Relaxed surfaces of NiCu2Cl6 (C2/m)

Miller indices refer to the conventional cell with roughly a = 19.0 Å, b = 3.4 Å, c = 5.9 Å, beta = 93.0°. A slab's termination, or an adsorbate's site, needn't be the most stable one. Unless it was free, the lattice is the bulk crystal's, which may come from another functional.

A (20-1) slab (24 Cl, 8 Cu and 4 Ni atoms), relaxed in r2SCAN+U:
36
Lattice="3.3748 0 0 0 21.4721 0 0 0 22.7029" pbc="T T F"
Cl 0 10.304 6.927
Cl 1.687 21.04 6.927
Cl 1.687 5.053 7.21
Cl 0 15.789 7.21
Cu 1.687 9.095 7.861
Cu 0 19.831 7.861
Cl 0 7.761 8.66
Cl 1.687 18.497 8.66
Ni 0 5.191 8.787
Ni 1.687 15.927 8.787
Cl 0 2.619 8.955
Cl 1.687 13.355 8.955
Cu 1.687 1.325 9.837
Cu 0 12.061 9.837
Cl 1.687 10.551 10.251
Cl 0 21.287 10.251
Cl 1.687 5.34 10.442
Cl 0 16.076 10.442
Cl 1.687 2.291 12.261
Cl 0 13.027 12.261
Cl 0 7.816 12.452
Cl 1.687 18.552 12.452
Cu 1.687 6.307 12.866
Cu 0 17.043 12.866
Cl 0 5.012 13.748
Cl 1.687 15.749 13.748
Ni 0 2.441 13.916
Ni 1.687 13.177 13.916
Cl 1.687 10.606 14.043
Cl 0 21.342 14.043
Cu 0 9.272 14.842
Cu 1.687 20.008 14.842
Cl 1.687 2.578 15.493
Cl 0 13.314 15.493
Cl 1.687 8.064 15.776
Cl 0 18.8 15.776

A (40-1) slab (36 Cl, 12 Cu and 6 Ni atoms), relaxed in r2SCAN+U:
54
Lattice="3.3748 0 0 0 28.5604 0 0 0 25.1942" pbc="T T F"
Cl 1.687 4.735 7.216
Cl 0 19.015 7.216
Cl 0 1.844 8.026
Cl 1.687 16.124 8.026
Cl 1.687 13.06 8.149
Cl 0 27.34 8.149
Cu 1.687 0.295 8.313
Cu 0 14.575 8.313
Ni 0 4.291 8.732
Ni 1.687 18.571 8.732
Cl 0 9.784 8.894
Cl 1.687 24.064 8.894
Cu 1.687 8.306 9.28
Cu 0 22.586 9.28
Cl 0 6.775 9.516
Cl 1.687 21.055 9.516
Cl 1.687 3.886 10.348
Cl 0 18.166 10.348
Cl 1.687 0.383 11.02
Cl 0 14.663 11.02
Cl 1.687 11.829 11.893
Cl 0 26.11 11.893
Cl 1.687 8.754 12.088
Cl 0 23.034 12.088
Cu 0 10.303 12.262
Cu 1.687 24.583 12.262
Ni 0 0 12.597
Ni 1.687 14.28 12.597
Cu 1.687 3.977 12.932
Cu 0 18.257 12.932
Cl 0 5.526 13.107
Cl 1.687 19.806 13.107
Cl 0 2.451 13.302
Cl 1.687 16.731 13.302
Cl 0 13.897 14.174
Cl 1.687 28.177 14.174
Cl 0 10.394 14.846
Cl 1.687 24.674 14.846
Cl 1.687 7.506 15.678
Cl 0 21.786 15.678
Cu 0 5.975 15.914
Cu 1.687 20.255 15.914
Cl 1.687 4.496 16.301
Cl 0 18.776 16.301
Ni 1.687 9.989 16.462
Ni 0 24.269 16.462
Cu 0 13.985 16.881
Cu 1.687 28.265 16.881
Cl 0 1.22 17.046
Cl 1.687 15.5 17.046
Cl 1.687 12.436 17.168
Cl 0 26.717 17.168
Cl 0 9.545 17.978
Cl 1.687 23.825 17.978

A (60-1) slab (48 Cl, 16 Cu and 8 Ni atoms), relaxed in r2SCAN+U:
72
Lattice="3.3748 0 0 0 37.9824 0 0 0 26.193" pbc="T T F"
Cl 0 9.747 7.009
Cl 1.687 28.738 7.009
Cl 1.687 15.774 7.341
Cl 0 34.765 7.341
Cu 1.687 11.195 7.481
Cl 0 12.77 7.524
Cu 0 30.186 7.481
Cl 1.687 31.761 7.524
Ni 0 15.018 8.728
Ni 1.687 34.009 8.728
Cl 1.687 1.363 10.013
Cl 0 4.704 9.986
Cl 0 17.28 10.029
Cl 0 20.354 10.013
Cl 1.687 23.696 9.986
Cl 1.687 36.271 10.029
Cu 1.687 18.828 10.104
Cu 0 37.819 10.104
Cl 1.687 10.703 10.153
Cl 1.687 14.277 10.22
Cl 0 29.694 10.153
Cl 0 33.268 10.22
Cu 1.687 6.154 10.451
Cl 0 7.733 10.459
Cu 0 25.145 10.451
Cl 1.687 26.724 10.459
Ni 0 9.999 11.611
Ni 1.687 28.99 11.611
Cl 0 12.278 12.81
Cu 1.687 13.847 12.769
Cl 1.687 31.269 12.81
Cu 0 32.839 12.769
Cl 1.687 18.729 12.936
Cl 0 37.72 12.936
Cl 1.687 5.75 13.103
Cl 1.687 9.319 13.089
Cl 0 24.741 13.103
Cl 0 28.31 13.089
Cl 0 15.331 13.257
Cl 1.687 34.323 13.257
Cu 1.687 1.221 13.424
Cl 0 2.791 13.383
Cu 0 20.213 13.424
Cl 1.687 21.782 13.383
Ni 0 5.07 14.582
Ni 1.687 24.061 14.582
Cl 0 7.336 15.734
Cu 1.687 8.915 15.742
Cl 1.687 26.327 15.734
Cu 0 27.906 15.742
Cl 1.687 0.792 15.973
Cl 1.687 4.366 16.04
Cl 0 19.783 15.973
Cl 0 23.357 16.04
Cu 0 15.232 16.089
Cu 1.687 34.223 16.089
Cl 0 10.364 16.207
Cl 1.687 13.706 16.18
Cl 1.687 16.78 16.164
Cl 1.687 29.356 16.207
Cl 0 32.697 16.18
Cl 0 35.771 16.164
Ni 0 0.051 17.465
Ni 1.687 19.042 17.465
Cl 0 2.299 18.669
Cu 1.687 3.874 18.712
Cl 1.687 21.29 18.669
Cu 0 22.865 18.712
Cl 0 18.286 18.852
Cl 1.687 37.277 18.852
Cl 0 5.322 19.184
Cl 1.687 24.313 19.184

A (100) slab (12 Cl, 4 Cu and 2 Ni atoms), relaxed in r2SCAN+U:
18
Lattice="3.3748 0 0 0 5.8344 0 0 0 31.9729" pbc="T T F"
Cl 1.687 4.451 7.045
Cu 0 5.453 8.192
Cl 1.687 0.972 9.009
Cl 0 3.719 10.238
Ni 1.687 2.367 11.144
Cl 0 1.041 12.073
Cl 1.687 3.781 13.313
Cu 0 5.092 14.169
Cl 1.687 0.358 15.244
Cl 0 3.236 16.73
Cu 1.687 4.336 17.804
Cl 0 5.648 18.66
Cl 1.687 2.553 19.9
Ni 0 1.227 20.83
Cl 1.687 5.71 21.735
Cl 0 2.622 22.963
Cu 1.687 3.976 23.78
Cl 0 4.977 24.928
